Relaxed structures: Fm-3m Ag(110) on P-4m2 AlInAs2(100) [zincblende (110)]

2 cells of Ag(110) on 1 of AlInAs2(100), with [001] along [010]; the film is strained by +2.2% and +1.4% in the plane and −1.1% along its normal. The learned potential PET-MAD placed the film on the substrate, for up to three pairs of terminations. DFT then relaxed up to 6 Å on each side of the interface, with the rest of the substrate held and the rest of the film rigid, and the same atoms of each slab alone.

The interface (Ag16Al6As12In6), relaxed in r2SCAN+rVV10:
40
Lattice="4.1398 0 0 0 5.8982 0 0 0 48" pbc="T T F"
As 4.136 1.471 6.581
Al 2.066 2.555 7.324
In 0.002 0.035 8.812
As 2.07 4.321 8.991
As 0 1.577 10.978
Al 2.07 2.933 11.033
In 0 0 13.076
As 2.07 4.297 13.076
As 0 1.601 15.146
Al 2.07 2.949 15.146
In 0 0 17.216
As 2.07 4.297 17.216
As 0 1.601 19.286
Al 2.07 2.949 19.286
In 0 0 21.356
As 2.07 4.297 21.356
As 0 1.601 23.426
Al 2.07 2.949 23.426
In 4.139 0.017 25.534
As 2.069 4.322 25.453
Al 2.068 2.94 27.472
As 4.137 1.609 27.623
As 2.064 4.288 29.493
In 4.134 0.063 29.768
Ag 2.062 2.68 31.508
Ag 2.063 5.74 31.738
Ag 4.133 1.259 32.914
Ag 4.133 4.173 32.96
Ag 2.063 2.685 34.368
Ag 2.063 5.639 34.48
Ag 4.133 1.227 35.814
Ag 4.133 4.135 35.826
Ag 2.063 2.678 37.265
Ag 2.063 5.627 37.265
Ag 4.132 1.207 38.663
Ag 4.132 4.156 38.663
Ag 2.061 2.677 40.16
Ag 2.061 5.626 40.16
Ag 4.128 1.201 41.438
Ag 4.128 4.15 41.438

The strained slab of Fm-3m Ag(110) alone (Ag16), relaxed in r2SCAN+rVV10:
16
Lattice="4.1398 0 0 0 5.8982 0 0 0 23.04" pbc="T T F"
Ag 2.06 2.674 6.629
Ag 2.06 5.624 6.63
Ag 4.131 1.199 7.907
Ag 4.131 4.147 7.904
Ag 2.062 2.669 9.41
Ag 2.062 5.616 9.411
Ag 4.133 1.192 10.8
Ag 4.133 4.139 10.8
Ag 2.064 2.664 12.239
Ag 2.064 5.614 12.239
Ag 4.133 1.193 13.636
Ag 4.133 4.142 13.636
Ag 2.061 2.663 15.133
Ag 2.061 5.612 15.133
Ag 4.129 1.187 16.411
Ag 4.129 4.136 16.411

The interface (Ag16Al6As12In6), relaxed in r2SCAN+rVV10:
40
Lattice="4.1398 0 0 0 5.8982 0 0 0 48" pbc="T T F"
As 2.068 4.077 6.611
In 4.138 5.458 7.266
Al 2.072 2.947 8.793
As 0.001 1.599 8.857
As 2.074 4.267 10.915
In 0.004 5.884 10.953
As 0 1.601 12.998
Al 2.07 2.949 12.998
In 0 0 15.068
As 2.07 4.297 15.068
As 0 1.601 17.138
Al 2.07 2.949 17.138
In 0 0 19.208
As 2.07 4.297 19.208
As 0 1.601 21.278
Al 2.07 2.949 21.278
In 0 0 23.348
As 2.07 4.297 23.348
As 4.112 1.599 25.413
Al 2.042 2.945 25.433
In 4.078 5.827 27.419
As 2.009 4.262 27.53
As 4.068 1.535 29.488
Al 1.98 2.916 29.623
Ag 3.832 0.052 31.537
Ag 3.831 3.159 31.578
Ag 1.751 1.582 32.88
Ag 1.766 4.515 32.866
Ag 3.816 0.068 34.336
Ag 3.82 3.025 34.385
Ag 1.746 1.523 35.756
Ag 1.735 4.503 35.759
Ag 3.807 0.063 37.202
Ag 3.807 3.012 37.202
Ag 1.736 1.54 38.6
Ag 1.736 4.489 38.6
Ag 3.805 0.061 40.097
Ag 3.805 3.01 40.097
Ag 1.733 1.535 41.375
Ag 1.733 4.484 41.375
